Relaxed structures: P42/n Nb3Si(110) on Fm-3m Cu(100)

1 cell of Nb3Si(110) on 12 of Cu(100), with [001] along [011]; the film is strained by +4.9% and −2.8% in the plane and −0.5% along its normal. The learned potential PET-MAD placed the film on the substrate, for up to three pairs of terminations. DFT then relaxed up to 6 Å on each side of the interface, with the rest of the substrate held and the rest of the film rigid, and the same atoms of each slab alone.

The interface (84 Cu, 48 Nb and 16 Si atoms), relaxed in r2SCAN+rVV10:
148
Lattice="5.0479 0 0 0 15.1436 0 0 0 38.4" pbc="T T F"
Cu 0 -0.001 6.659
Cu 2.524 -0.001 6.659
Cu 0 2.523 6.659
Cu 2.524 2.523 6.659
Cu 0 5.047 6.659
Cu 2.524 5.047 6.659
Cu 0 7.571 6.659
Cu 2.524 7.571 6.659
Cu 0 10.095 6.659
Cu 2.524 10.095 6.659
Cu 0 12.618 6.659
Cu 2.524 12.618 6.659
Cu 1.261 1.261 8.377
Cu 3.785 1.261 8.377
Cu 1.261 3.785 8.377
Cu 3.785 3.785 8.377
Cu 1.261 6.308 8.377
Cu 3.785 6.308 8.377
Cu 1.261 8.832 8.377
Cu 3.785 8.832 8.377
Cu 1.261 11.356 8.377
Cu 3.785 11.356 8.377
Cu 1.261 13.88 8.377
Cu 3.785 13.88 8.377
Cu 0.001 0.001 10.154
Cu 2.525 0.001 10.154
Cu 0.001 2.525 10.154
Cu 2.525 2.525 10.154
Cu 0.001 5.049 10.154
Cu 2.525 5.049 10.154
Cu 0.001 7.573 10.154
Cu 2.525 7.573 10.154
Cu 0.001 10.097 10.154
Cu 2.525 10.097 10.154
Cu 0.001 12.62 10.154
Cu 2.525 12.62 10.154
Cu 1.262 1.262 11.908
Cu 3.786 1.262 11.908
Cu 1.262 3.786 11.908
Cu 3.786 3.786 11.908
Cu 1.262 6.31 11.908
Cu 3.786 6.31 11.908
Cu 1.262 8.834 11.908
Cu 3.786 8.834 11.908
Cu 1.262 11.358 11.908
Cu 3.786 11.358 11.908
Cu 1.262 13.882 11.908
Cu 3.786 13.882 11.908
Cu 0.007 0.018 13.687
Cu 2.53 0.016 13.684
Cu 0.018 2.53 13.68
Cu 2.531 2.533 13.677
Cu 0.002 5.03 13.679
Cu 2.53 5.029 13.677
Cu 2.518 7.588 13.684
Cu 5.042 7.589 13.687
Cu 2.518 10.105 13.677
Cu 5.03 10.102 13.679
Cu 2.518 12.601 13.677
Cu 5.046 12.602 13.679
Cu 1.26 6.289 15.386
Cu 3.779 6.296 15.395
Cu 1.27 13.868 15.395
Cu 3.789 13.862 15.386
Cu 1.289 1.303 15.469
Cu 3.799 1.331 15.453
Cu 1.286 3.77 15.487
Cu 3.813 3.753 15.489
Cu 1.25 8.902 15.452
Cu 3.76 8.875 15.468
Cu 1.237 11.325 15.488
Cu 3.764 11.342 15.486
Cu 5.041 0.014 17.079
Cu 2.461 7.55 17.114
Cu 0.01 7.586 17.078
Cu 2.589 15.122 17.115
Cu 2.567 5.041 17.188
Cu 0.007 5.088 17.199
Cu 2.483 12.613 17.187
Cu 5.043 12.659 17.198
Cu 2.534 2.503 17.43
Cu 0.093 2.554 17.41
Cu 2.517 10.075 17.427
Cu 4.957 10.125 17.41
Nb 3.78 6.947 19.206
Nb 1.271 14.514 19.206
Nb 3.921 1.087 19.315
Nb 1.132 8.659 19.314
Nb 3.831 3.89 19.401
Nb 1.337 5.613 19.409
Nb 1.221 11.46 19.4
Nb 3.715 13.183 19.408
Nb 1.374 2.396 20.268
Nb 3.677 9.968 20.269
Si 2.525 0.147 21.293
Si 2.527 7.719 21.293
Si 0.208 4.396 21.535
Si 4.845 11.969 21.533
Nb 5.046 7.144 21.703
Nb 0.006 14.717 21.702
Nb 2.674 5.079 21.844
Nb 2.379 12.649 21.844
Nb 3.831 2.289 22.142
Nb 1.221 9.861 22.142
Nb 1.243 2.534 23.448
Nb 3.81 10.107 23.447
Nb 2.624 7.34 23.862
Nb 2.428 14.912 23.862
Nb 4.955 5.246 23.959
Nb 0.1 12.816 23.958
Si 4.923 0.39 24.115
Si 0.128 7.965 24.116
Si 2.4 4.815 24.496
Si 2.656 12.389 24.496
Nb 3.649 2.491 25.116
Nb 1.406 10.066 25.116
Nb 1.12 1.038 26.349
Nb 1.323 6.929 26.263
Nb 3.73 14.497 26.263
Nb 3.932 8.614 26.351
Nb 1.122 3.765 26.508
Nb 3.931 11.337 26.51
Nb 3.726 5.451 26.596
Nb 1.325 13.021 26.595
Nb 3.629 2.322 27.697
Nb 1.425 9.898 27.696
Si 2.649 7.529 28.365
Si 2.405 15.102 28.366
Si 4.914 4.414 28.735
Si 0.138 11.986 28.741
Nb 0.098 7.085 28.881
Nb 4.958 14.656 28.884
Nb 2.425 4.999 29.136
Nb 2.628 12.572 29.131
Nb 1.155 2.171 29.208
Nb 3.901 9.74 29.208
Nb 3.796 2.647 30.587
Nb 1.267 10.219 30.584
Nb 2.626 7.426 30.971
Nb 2.435 14.997 30.971
Nb 0.167 5.334 31.15
Nb 4.902 12.908 31.155
Si 4.993 0.46 31.392
Si 0.07 8.032 31.39
Nb 1.404 2.691 31.811
Si 2.717 4.947 31.797
Nb 3.658 10.263 31.812
Si 2.353 12.521 31.794

The strained slab of P42/n Nb3Si(110) alone (48 Nb and 16 Si atoms), relaxed in r2SCAN+rVV10:
64
Lattice="5.0479 0 0 0 15.1436 0 0 0 25.92" pbc="T T F"
Nb 3.701 7.169 6.625
Nb 1.354 14.741 6.624
Nb 3.969 1.233 6.806
Nb 1.087 8.804 6.806
Nb 3.794 3.885 6.975
Nb 1.33 5.804 7.019
Nb 1.261 11.457 6.974
Nb 3.725 13.375 7.018
Nb 1.408 2.441 7.821
Nb 3.647 10.013 7.821
Si 2.585 0.187 8.738
Si 2.47 7.759 8.739
Si 0.219 4.429 9.044
Si 4.836 12.001 9.043
Nb 5.002 7.183 9.134
Nb 0.053 14.755 9.132
Nb 2.701 5.146 9.258
Nb 2.354 12.717 9.257
Nb 3.837 2.32 9.663
Nb 1.218 9.892 9.662
Nb 1.24 2.577 10.959
Nb 3.815 10.15 10.958
Nb 2.621 7.364 11.317
Nb 2.433 14.936 11.316
Nb 4.949 5.287 11.45
Nb 0.108 12.858 11.448
Si 4.924 0.419 11.585
Si 0.129 7.994 11.586
Si 2.401 4.843 11.965
Si 2.657 12.418 11.966
Nb 3.651 2.52 12.586
Nb 1.407 10.095 12.585
Nb 1.324 6.957 13.732
Nb 3.731 14.525 13.732
Nb 1.121 1.067 13.818
Nb 3.934 8.643 13.82
Nb 1.123 3.793 13.978
Nb 3.932 11.366 13.979
Nb 3.728 5.479 14.065
Nb 1.326 13.05 14.065
Nb 3.63 2.351 15.166
Nb 1.426 9.926 15.166
Si 2.65 7.558 15.835
Si 2.406 15.13 15.835
Si 4.915 4.443 16.205
Si 0.14 12.015 16.21
Nb 0.099 7.114 16.351
Nb 4.96 14.685 16.353
Nb 2.426 5.028 16.605
Nb 2.63 12.6 16.601
Nb 1.157 2.199 16.677
Nb 3.902 9.769 16.677
Nb 3.797 2.675 18.056
Nb 1.268 10.248 18.053
Nb 2.627 7.454 18.44
Nb 2.436 15.026 18.44
Nb 0.168 5.362 18.619
Nb 4.904 12.937 18.625
Si 4.994 0.488 18.861
Si 0.071 8.061 18.859
Nb 1.405 2.72 19.281
Si 2.719 4.976 19.267
Nb 3.659 10.292 19.282
Si 2.354 12.549 19.264

The interface (84 Cu, 48 Nb and 16 Si atoms), relaxed in r2SCAN+rVV10:
148
Lattice="5.0479 0 0 0 15.1436 0 0 0 38.4" pbc="T T F"
Cu 0 -0.001 6.855
Cu 2.524 -0.001 6.855
Cu 0 2.523 6.855
Cu 2.524 2.523 6.855
Cu 0 5.047 6.855
Cu 2.524 5.047 6.855
Cu 0 7.571 6.855
Cu 2.524 7.571 6.855
Cu 0 10.095 6.855
Cu 2.524 10.095 6.855
Cu 0 12.618 6.855
Cu 2.524 12.618 6.855
Cu 1.261 1.261 8.573
Cu 3.785 1.261 8.573
Cu 1.261 3.785 8.573
Cu 3.785 3.785 8.573
Cu 1.261 6.308 8.573
Cu 3.785 6.308 8.573
Cu 1.261 8.832 8.573
Cu 3.785 8.832 8.573
Cu 1.261 11.356 8.573
Cu 3.785 11.356 8.573
Cu 1.261 13.88 8.573
Cu 3.785 13.88 8.573
Cu 0.001 0.001 10.351
Cu 2.525 0.001 10.351
Cu 0.001 2.525 10.351
Cu 2.525 2.525 10.351
Cu 0.001 5.049 10.351
Cu 2.525 5.049 10.351
Cu 0.001 7.573 10.351
Cu 2.525 7.573 10.351
Cu 0.001 10.097 10.351
Cu 2.525 10.097 10.351
Cu 0.001 12.62 10.351
Cu 2.525 12.62 10.351
Cu 1.262 1.262 12.105
Cu 3.786 1.262 12.105
Cu 1.262 3.786 12.105
Cu 3.786 3.786 12.105
Cu 1.262 6.31 12.105
Cu 3.786 6.31 12.105
Cu 1.262 8.834 12.105
Cu 3.786 8.834 12.105
Cu 1.262 11.358 12.105
Cu 3.786 11.358 12.105
Cu 1.262 13.882 12.105
Cu 3.786 13.882 12.105
Cu 0 0.008 13.862
Cu 0.018 2.549 13.899
Cu 2.552 2.552 13.885
Cu 0.015 5.026 13.888
Cu 2.541 5.036 13.88
Cu 2.525 7.58 13.862
Cu 5.037 7.559 13.857
Cu 2.507 10.12 13.899
Cu 5.02 10.124 13.884
Cu 2.51 12.598 13.888
Cu 5.031 12.607 13.88
Cu 2.536 15.131 13.857
Cu 1.315 1.262 15.57
Cu 3.787 1.266 15.632
Cu 1.279 6.301 15.604
Cu 3.788 6.302 15.623
Cu 1.211 8.834 15.569
Cu 3.787 8.838 15.632
Cu 1.246 13.874 15.603
Cu 3.785 13.874 15.623
Cu 1.345 3.805 15.739
Cu 3.827 3.811 15.74
Cu 1.177 11.376 15.738
Cu 3.744 11.383 15.741
Cu 0.098 2.384 17.307
Cu 2.497 7.474 17.311
Cu 2.426 9.955 17.307
Cu 0.032 15.047 17.31
Cu 2.51 0.086 17.393
Cu 0.063 5.214 17.389
Cu 0.018 7.66 17.393
Cu 2.457 12.784 17.387
Cu 2.657 2.607 17.626
Cu 4.915 10.181 17.627
Cu 2.596 5.015 17.741
Cu 4.973 12.588 17.742
Nb 3.982 0.949 19.447
Si 1.473 1.503 19.384
Nb 0.119 3.717 19.434
Nb 3.594 8.52 19.447
Si 1.055 9.076 19.383
Nb 2.411 11.289 19.433
Nb 1.308 6.501 19.607
Nb 1.221 14.072 19.606
Si 3.835 5.943 19.773
Si 3.741 13.515 19.774
Nb 2.654 3.655 20.487
Nb 4.923 11.228 20.488
Nb 2.623 0.506 21.744
Nb 4.954 8.077 21.743
Nb 0.235 2.132 21.838
Nb 2.294 9.703 21.837
Nb 0.082 4.921 21.99
Nb 2.448 12.493 21.988
Nb 2.605 6.533 22.068
Nb 4.972 14.107 22.067
Nb 2.676 3.419 23.222
Nb 4.901 10.991 23.221
Si 3.926 1.105 23.837
Si 3.652 8.677 23.836
Si 1.393 5.496 24.211
Si 1.138 13.07 24.207
Nb 1.361 0.643 24.332
Nb 1.17 8.21 24.331
Nb 3.883 6.114 24.517
Nb 3.693 13.684 24.516
Nb 0.057 3.324 24.8
Nb 2.471 10.893 24.797
Nb 2.471 3.661 26.178
Nb 0.059 11.233 26.177
Nb 3.692 0.868 26.453
Nb 3.885 8.438 26.451
Nb 1.17 6.341 26.639
Nb 1.364 13.907 26.637
Si 1.138 1.478 26.761
Si 1.391 9.053 26.762
Si 3.663 5.903 27.142
Si 3.919 13.478 27.142
Nb 2.669 11.144 27.747
Nb 4.911 3.57 27.75
Nb 4.988 0.454 28.874
Nb 2.593 8.029 28.876
Nb 2.442 2.073 28.999
Nb 0.09 9.649 29.002
Nb 2.339 4.872 29.177
Nb 4.976 6.479 29.244
Nb 0.196 12.443 29.175
Nb 2.606 14.049 29.247
Nb 4.926 3.341 30.439
Nb 2.662 10.915 30.437
Si 3.743 1.001 31.153
Si 3.836 8.579 31.162
Nb 1.223 0.478 31.275
Nb 1.308 8.054 31.274
Nb 3.598 5.993 31.493
Nb 3.988 13.557 31.493
Nb 2.398 3.224 31.6
Si 1.06 5.461 31.63
Nb 0.135 10.798 31.603
Si 1.479 13.031 31.632

The strained slab of P42/n Nb3Si(110) alone (48 Nb and 16 Si atoms), relaxed in r2SCAN+rVV10:
64
Lattice="5.0479 0 0 0 15.1436 0 0 0 25.6" pbc="T T F"
Nb 0.107 3.83 6.59
Nb 2.426 11.405 6.59
Si 1.482 1.621 6.699
Si 1.052 9.194 6.698
Nb 3.99 1.112 6.783
Nb 3.592 8.681 6.786
Si 3.865 6.054 7.132
Nb 1.342 6.569 7.055
Si 3.717 13.628 7.133
Nb 1.192 14.14 7.053
Nb 2.687 3.728 7.846
Nb 4.896 11.301 7.845
Nb 2.636 0.576 9.013
Nb 4.947 8.147 9.013
Nb 0.217 2.19 9.111
Nb 2.317 9.761 9.11
Nb 0.113 4.968 9.277
Nb 2.422 12.539 9.274
Nb 2.606 6.606 9.406
Nb 4.977 14.18 9.405
Nb 2.674 3.472 10.538
Nb 4.907 11.045 10.537
Si 3.929 1.162 11.138
Si 3.654 8.734 11.137
Si 1.395 5.55 11.523
Si 1.14 13.125 11.52
Nb 1.363 0.698 11.644
Nb 1.172 8.264 11.644
Nb 3.885 6.168 11.829
Nb 3.696 13.739 11.829
Nb 0.059 3.378 12.113
Nb 2.474 10.948 12.11
Nb 2.473 3.715 13.491
Nb 0.061 11.287 13.489
Nb 3.695 0.923 13.766
Nb 3.887 8.492 13.764
Nb 1.173 6.395 13.952
Nb 1.366 13.961 13.95
Si 1.14 1.533 14.074
Si 1.393 9.108 14.075
Si 3.665 5.958 14.454
Si 3.921 13.532 14.455
Nb 4.913 3.624 15.063
Nb 2.672 11.198 15.06
Nb 4.99 0.509 16.186
Nb 2.595 8.084 16.188
Nb 2.444 2.128 16.312
Nb 0.092 9.703 16.314
Nb 2.341 4.926 16.49
Nb 0.199 12.497 16.488
Nb 4.979 6.533 16.557
Nb 2.608 14.103 16.559
Nb 2.664 10.969 17.75
Nb 4.928 3.395 17.751
Si 3.745 1.056 18.465
Si 3.838 8.633 18.474
Nb 1.225 0.532 18.588
Nb 1.311 8.108 18.587
Nb 3.6 6.048 18.805
Nb 3.991 13.611 18.805
Nb 2.4 3.279 18.913
Si 1.063 5.515 18.942
Nb 0.138 10.852 18.915
Si 1.482 13.085 18.944

The interface (84 Cu, 48 Nb and 16 Si atoms), relaxed in r2SCAN+rVV10:
148
Lattice="5.0479 0 0 0 15.1436 0 0 0 38.4" pbc="T T F"
Cu 0 -0.001 6.817
Cu 2.524 -0.001 6.817
Cu 0 2.523 6.817
Cu 2.524 2.523 6.817
Cu 0 5.047 6.817
Cu 2.524 5.047 6.817
Cu 0 7.571 6.817
Cu 2.524 7.571 6.817
Cu 0 10.095 6.817
Cu 2.524 10.095 6.817
Cu 0 12.618 6.817
Cu 2.524 12.618 6.817
Cu 1.261 1.261 8.535
Cu 3.785 1.261 8.535
Cu 1.261 3.785 8.535
Cu 3.785 3.785 8.535
Cu 1.261 6.308 8.535
Cu 3.785 6.308 8.535
Cu 1.261 8.832 8.535
Cu 3.785 8.832 8.535
Cu 1.261 11.356 8.535
Cu 3.785 11.356 8.535
Cu 1.261 13.88 8.535
Cu 3.785 13.88 8.535
Cu 0.001 0.001 10.313
Cu 2.525 0.001 10.313
Cu 0.001 2.525 10.313
Cu 2.525 2.525 10.313
Cu 0.001 5.049 10.313
Cu 2.525 5.049 10.313
Cu 0.001 7.573 10.313
Cu 2.525 7.573 10.313
Cu 0.001 10.097 10.313
Cu 2.525 10.097 10.313
Cu 0.001 12.62 10.313
Cu 2.525 12.62 10.313
Cu 1.262 1.262 12.067
Cu 3.786 1.262 12.067
Cu 1.262 3.786 12.067
Cu 3.786 3.786 12.067
Cu 1.262 6.31 12.067
Cu 3.786 6.31 12.067
Cu 1.262 8.834 12.067
Cu 3.786 8.834 12.067
Cu 1.262 11.358 12.067
Cu 3.786 11.358 12.067
Cu 1.262 13.882 12.067
Cu 3.786 13.882 12.067
Cu 5.036 0.001 13.848
Cu 0.012 2.522 13.833
Cu 2.531 2.518 13.85
Cu 2.543 5.029 13.823
Cu 0.021 5.054 13.824
Cu 2.537 7.573 13.848
Cu 2.513 10.094 13.833
Cu 2.504 12.626 13.824
Cu 5.03 12.6 13.823
Cu 2.519 0.005 13.866
Cu 0.005 7.577 13.866
Cu 5.042 10.09 13.85
Cu 1.235 1.274 15.638
Cu 3.808 1.286 15.63
Cu 1.278 3.791 15.618
Cu 3.849 3.798 15.59
Cu 1.321 6.273 15.578
Cu 3.79 6.267 15.611
Cu 1.29 8.846 15.638
Cu 3.765 8.857 15.63
Cu 1.248 11.363 15.618
Cu 3.725 11.37 15.59
Cu 1.205 13.845 15.578
Cu 3.784 13.838 15.611
Cu 0.046 7.476 17.214
Cu 2.48 15.048 17.214
Cu 2.604 2.621 17.308
Cu 4.97 10.191 17.308
Cu 2.559 5.053 17.441
Cu 5.017 12.625 17.442
Cu 4.926 0.071 17.503
Cu 0.034 4.96 17.468
Cu 2.648 7.644 17.503
Cu 2.493 12.533 17.468
Cu 0.139 2.49 17.6
Cu 2.387 10.063 17.6
Si 1.326 6.472 19.026
Si 1.202 14.045 19.026
Si 3.819 3.521 19.324
Si 3.758 11.094 19.323
Nb 2.489 1.156 19.379
Nb 0.041 8.727 19.38
Nb 3.836 6.133 19.596
Nb 3.741 13.705 19.597
Nb 1.321 4 19.848
Nb 1.209 11.573 19.848
Nb 5.036 1.312 20.2
Nb 2.542 8.884 20.2
Nb 1.197 6.607 21.664
Nb 1.334 14.179 21.664
Nb 2.606 1.924 21.817
Nb 4.973 9.496 21.817
Nb 3.893 4.512 21.908
Nb 3.687 12.083 21.908
Si 3.693 7.196 22.036
Si 3.885 14.768 22.037
Si 1.381 4.13 22.481
Si 1.151 11.702 22.481
Nb 0.134 1.711 23.108
Nb 2.398 9.281 23.108
Nb 2.469 6.198 24.242
Nb 0.063 13.773 24.242
Nb 2.672 0.315 24.33
Nb 4.907 7.883 24.328
Nb 2.67 3.038 24.489
Nb 4.909 10.609 24.487
Nb 0.064 4.722 24.574
Nb 2.466 12.295 24.575
Nb 0.145 1.584 25.725
Nb 2.388 9.155 25.724
Si 1.137 6.834 26.34
Si 1.394 14.405 26.341
Si 3.917 3.68 26.724
Si 3.663 11.255 26.72
Nb 3.694 6.394 26.844
Nb 3.885 13.971 26.845
Nb 1.361 4.295 26.996
Nb 1.171 11.866 26.997
Nb 2.582 1.501 27.339
Nb 4.997 9.072 27.337
Nb 5.029 1.821 28.651
Nb 2.55 9.395 28.651
Nb 1.379 6.555 29.003
Nb 1.161 14.128 29.003
Nb 3.717 4.499 29.165
Nb 3.87 12.064 29.16
Si 3.944 7.249 29.256
Si 3.642 14.815 29.259
Si 1.192 3.974 29.574
Si 1.348 11.552 29.578
Nb 2.453 1.711 30.453
Nb 0.092 9.282 30.453
Nb 0.075 0.276 31.313
Nb 0.044 5.926 31.28
Nb 2.461 7.849 31.31
Nb 2.481 13.504 31.283
Nb 4.963 2.925 31.521
Nb 2.622 10.498 31.523
Nb 0.034 12.091 31.65
Nb 2.486 4.504 31.659

The strained slab of P42/n Nb3Si(110) alone (48 Nb and 16 Si atoms), relaxed in r2SCAN+rVV10:
64
Lattice="5.0479 0 0 0 15.1436 0 0 0 25.92" pbc="T T F"
Nb 2.428 1.303 6.627
Si 1.457 6.639 6.646
Nb 0.109 8.875 6.627
Si 1.08 14.211 6.646
Si 3.83 3.532 7.069
Si 3.756 11.104 7.07
Nb 3.958 6.258 7.312
Nb 3.627 13.829 7.313
Nb 1.339 4.155 7.493
Nb 1.199 11.727 7.492
Nb 0.013 1.361 7.841
Nb 2.524 8.933 7.841
Nb 2.651 1.833 9.227
Nb 4.934 9.404 9.227
Nb 1.155 6.545 9.337
Nb 1.382 14.117 9.337
Nb 3.896 4.496 9.572
Nb 3.691 12.068 9.572
Si 3.641 7.165 9.723
Si 3.943 14.737 9.723
Si 1.403 4.034 10.094
Si 1.135 11.605 10.094
Nb 0.185 1.681 10.732
Nb 2.353 9.251 10.732
Nb 2.675 0.244 11.946
Nb 2.472 6.127 11.858
Nb 4.91 7.812 11.944
Nb 0.066 13.702 11.857
Nb 2.673 2.967 12.105
Nb 4.912 10.538 12.103
Nb 0.067 4.651 12.19
Nb 2.469 12.224 12.191
Nb 0.148 1.513 13.341
Nb 2.391 9.083 13.34
Si 1.141 6.763 13.956
Si 1.397 14.334 13.957
Si 3.92 3.609 14.34
Si 3.666 11.184 14.336
Nb 3.697 6.323 14.46
Nb 3.888 13.9 14.461
Nb 1.364 4.223 14.612
Nb 1.174 11.795 14.613
Nb 2.584 1.43 14.955
Nb 5 9.001 14.953
Nb 5.032 1.749 16.267
Nb 2.553 9.324 16.267
Nb 1.382 6.484 16.619
Nb 1.165 14.057 16.619
Nb 3.72 4.428 16.781
Nb 3.873 11.993 16.776
Si 3.947 7.178 16.872
Si 3.644 14.743 16.875
Si 1.195 3.903 17.19
Si 1.351 11.48 17.194
Nb 2.456 1.64 18.069
Nb 0.095 9.211 18.069
Nb 0.078 0.205 18.929
Nb 0.047 5.855 18.896
Nb 2.464 7.777 18.926
Nb 2.484 13.433 18.899
Nb 4.966 2.854 19.137
Nb 2.625 10.427 19.139
Nb 2.489 4.432 19.275
Nb 0.036 12.02 19.266
